Relaxed structures: Pmc21 ScAlN2(010) [wurtzite (10-10)] on Fm-3m NdN(100)

3 cells of ScAlN2(010) on 4 of NdN(100), with [001] along [001]; the film is strained by +4.3% and +3.2% in the plane and −3.6% along its normal. The learned potential PET-MAD placed the film on the substrate, for up to three pairs of terminations. DFT then relaxed up to 6 Å on each side of the interface, with the rest of the substrate held and the rest of the film rigid, and the same atoms of each slab alone.

The interface (24 Al, 84 N, 36 Nd and 24 Sc atoms), relaxed in r2SCAN+rVV10:
168
Lattice="3.6376 3.6376 0 -7.2753 7.2753 0 0 0 57.6" pbc="T T F"
Nd 0.001 0.001 6.806
Nd -3.636 3.639 6.806
Nd 0.001 3.639 6.806
Nd -3.636 7.277 6.806
N -1.821 5.45 6.924
N 1.816 5.45 6.924
N -5.459 9.088 6.924
N -1.821 9.088 6.924
N -0.002 0.002 9.3
N -3.639 3.64 9.3
N -0.002 3.64 9.3
N -3.639 7.277 9.3
Nd -1.817 1.819 9.402
Nd -5.455 5.456 9.402
Nd -1.817 5.456 9.402
Nd -5.455 9.094 9.402
Nd 0 0 12.063
N -1.819 1.819 12.063
N 1.819 1.819 12.063
Nd -3.638 3.638 12.063
Nd 0 3.638 12.063
N -5.457 5.457 12.063
N -1.819 5.457 12.063
Nd -3.638 7.275 12.063
N 0 0 14.635
Nd -1.819 1.819 14.635
Nd 1.819 1.819 14.635
N -3.638 3.638 14.635
N 0 3.638 14.635
Nd -5.457 5.457 14.635
Nd -1.819 5.457 14.635
N -3.638 7.275 14.635
Nd 0 0 17.207
N -1.819 1.819 17.207
N 1.819 1.819 17.207
Nd -3.638 3.638 17.207
Nd 0 3.638 17.207
N -5.457 5.457 17.207
N -1.819 5.457 17.207
Nd -3.638 7.275 17.207
N 0 0 19.779
Nd -1.819 1.819 19.779
Nd 1.819 1.819 19.779
N -3.638 3.638 19.779
N 0 3.638 19.779
Nd -5.457 5.457 19.779
Nd -1.819 5.457 19.779
N -3.638 7.275 19.779
Nd 0 0 22.352
N -1.819 1.819 22.352
N 1.819 1.819 22.352
Nd -3.638 3.638 22.352
Nd 0 3.638 22.352
N -5.457 5.457 22.352
N -1.819 5.457 22.352
Nd -3.638 7.275 22.352
Nd 1.789 1.834 24.897
N -3.578 3.704 24.892
Nd -1.804 5.427 24.897
Nd -5.447 5.467 24.9
N -7.208 7.334 24.892
N -3.633 7.28 24.943
Nd -1.814 1.825 24.99
N -0.017 3.621 25.047
N -1.911 8.999 27.243
N 1.662 5.292 27.294
Nd -3.615 7.298 27.295
Nd 0.033 3.671 27.555
Nd -3.684 3.685 27.676
Nd -7.23 7.231 27.675
N -1.864 5.56 27.815
N -5.353 9.048 27.814
Sc -2.371 5.891 29.956
Sc -5.024 8.543 29.955
N -3.924 4.449 30.08
N -6.465 6.991 30.08
N -1.537 2.103 30.348
N -3.264 7.651 30.846
Al -1.902 9.013 30.77
Al 2.95 4.146 30.977
Al 0.507 6.589 30.978
N 1.695 2.785 31.21
Sc -0.266 3.373 31.184
N -0.854 5.334 31.211
N -5.046 5.868 32.614
Al -3.703 7.211 32.649
N -0.136 1.067 32.764
N -2.572 3.504 32.765
Al 1.31 2.252 32.95
Al -1.387 4.949 32.95
N 0.265 3.904 33.643
Sc -4.273 4.285 33.684
Sc 1.817 5.457 33.714
N -2.213 6.439 33.705
Sc -6.63 6.642 33.684
N -4.475 8.701 33.705
N -1.543 2.099 35.791
Sc -0.001 3.638 35.76
N -3.968 4.524 35.791
Sc -2.426 6.063 35.76
N -6.393 6.949 35.791
Sc -4.851 8.488 35.76
Al 2.982 4.192 36.652
Al 0.556 6.617 36.652
Al -1.869 9.043 36.652
N 1.646 2.859 36.761
N -0.779 5.284 36.761
N -3.204 7.709 36.761
N -0.172 1.04 38.401
N -2.598 3.465 38.401
N -5.023 5.89 38.401
Al 1.164 2.374 38.511
Al -1.261 4.799 38.511
Al -3.686 7.224 38.511
Sc -1.819 1.819 39.403
N 0.276 3.918 39.371
Sc -4.244 4.245 39.403
N -2.15 6.343 39.371
Sc -6.669 6.67 39.403
N -4.575 8.768 39.371
N -1.543 2.099 41.493
Sc -0.001 3.638 41.461
N -3.968 4.524 41.493
Sc -2.426 6.063 41.461
N -6.393 6.949 41.493
Sc -4.851 8.488 41.461
Al 2.982 4.192 42.353
Al 0.556 6.617 42.353
Al -1.869 9.043 42.353
N 1.646 2.859 42.462
N -0.779 5.284 42.462
N -3.204 7.709 42.462
N -0.172 1.04 44.102
N -2.598 3.465 44.102
N -5.023 5.89 44.102
Al 1.164 2.374 44.212
Al -1.261 4.799 44.212
Al -3.686 7.224 44.212
Sc -1.819 1.819 45.104
N 0.276 3.918 45.072
Sc -4.244 4.245 45.104
N -2.15 6.343 45.072
Sc -6.669 6.67 45.104
N -4.575 8.768 45.072
N -1.538 2.103 47.193
Sc 0.002 3.643 47.157
N -3.964 4.529 47.193
Sc -2.423 6.068 47.157
N -6.389 6.954 47.193
Sc -4.848 8.493 47.157
Al 2.982 4.199 48.016
Al 0.557 6.625 48.016
Al -1.868 9.05 48.016
N 1.654 2.872 48.119
N -0.771 5.297 48.119
N -3.196 7.722 48.119
N -0.162 1.053 49.79
N -2.587 3.478 49.79
N -5.012 5.903 49.79
Al 1.204 2.419 49.917
Al -1.221 4.844 49.917
Al -3.647 7.269 49.917
N 0.352 3.991 50.653
Sc 1.778 5.418 50.661
N -2.073 6.416 50.653
Sc -0.647 7.843 50.661
N -4.498 8.841 50.653
Sc -3.072 10.268 50.661

The strained slab of Pmc21 ScAlN2(010) [wurtzite (10-10)] alone (24 Al, 48 N and 24 Sc atoms), relaxed in r2SCAN+rVV10:
96
Lattice="3.6376 3.6376 0 -7.2753 7.2753 0 0 0 33.6" pbc="T T F"
Sc -0.031 3.609 6.54
Sc -2.456 6.034 6.54
Sc -4.881 8.459 6.54
N -1.458 2.182 6.58
N -3.883 4.607 6.58
N -6.308 7.032 6.58
Al 3.024 4.238 7.315
Al 0.599 6.664 7.315
Al -1.827 9.089 7.316
N 1.655 2.87 7.428
N -0.77 5.295 7.428
N -3.195 7.72 7.428
N -0.166 1.049 9.116
N -2.591 3.474 9.116
N -5.016 5.899 9.116
Al 1.164 2.379 9.208
Al -1.261 4.804 9.208
Al -3.686 7.229 9.208
N 0.289 3.929 10.041
N -2.136 6.354 10.041
N -4.561 8.779 10.041
Sc -1.811 1.829 10.076
Sc -4.236 4.254 10.076
Sc -6.661 6.679 10.076
Sc 0.007 3.645 12.128
Sc -2.419 6.07 12.128
Sc -4.844 8.495 12.128
N -1.535 2.106 12.16
N -3.961 4.531 12.16
N -6.386 6.956 12.16
Al 2.989 4.2 13.02
Al 0.564 6.625 13.02
Al -1.861 9.05 13.02
N 1.654 2.866 13.129
N -0.771 5.291 13.129
N -3.196 7.716 13.129
N -0.165 1.047 14.769
N -2.59 3.473 14.769
N -5.015 5.898 14.769
Al 1.171 2.381 14.879
Al -1.254 4.806 14.879
Al -3.679 7.231 14.879
N 0.283 3.925 15.739
N -2.142 6.35 15.739
N -4.567 8.775 15.739
Sc -1.811 1.827 15.771
Sc -4.237 4.252 15.771
Sc -6.662 6.677 15.771
Sc 0.007 3.645 17.829
Sc -2.419 6.07 17.829
Sc -4.844 8.495 17.829
N -1.535 2.106 17.861
N -3.961 4.531 17.861
N -6.386 6.956 17.861
Al 2.989 4.2 18.721
Al 0.564 6.625 18.721
Al -1.861 9.05 18.721
N 1.654 2.866 18.83
N -0.771 5.291 18.83
N -3.196 7.716 18.83
N -0.165 1.047 20.47
N -2.59 3.473 20.47
N -5.015 5.898 20.47
Al 1.171 2.381 20.58
Al -1.254 4.806 20.58
Al -3.679 7.231 20.58
N 0.283 3.925 21.441
N -2.142 6.35 21.441
N -4.567 8.775 21.441
Sc -1.811 1.827 21.473
Sc -4.237 4.252 21.473
Sc -6.662 6.677 21.473
Sc 0.009 3.65 23.525
Sc -2.416 6.075 23.525
Sc -4.841 8.5 23.525
N -1.531 2.111 23.561
N -3.956 4.536 23.561
N -6.381 6.961 23.561
Al 2.99 4.207 24.384
Al 0.565 6.632 24.384
Al -1.861 9.057 24.384
N 1.662 2.879 24.487
N -0.763 5.304 24.487
N -3.188 7.729 24.487
N -0.154 1.06 26.159
N -2.579 3.485 26.159
N -5.004 5.91 26.159
Al 1.211 2.426 26.285
Al -1.214 4.851 26.285
Al -3.639 7.276 26.285
N 0.36 3.998 27.021
Sc 1.785 5.425 27.029
N -2.065 6.423 27.021
Sc -0.64 7.85 27.029
N -4.49 8.848 27.021
Sc -3.065 10.275 27.029
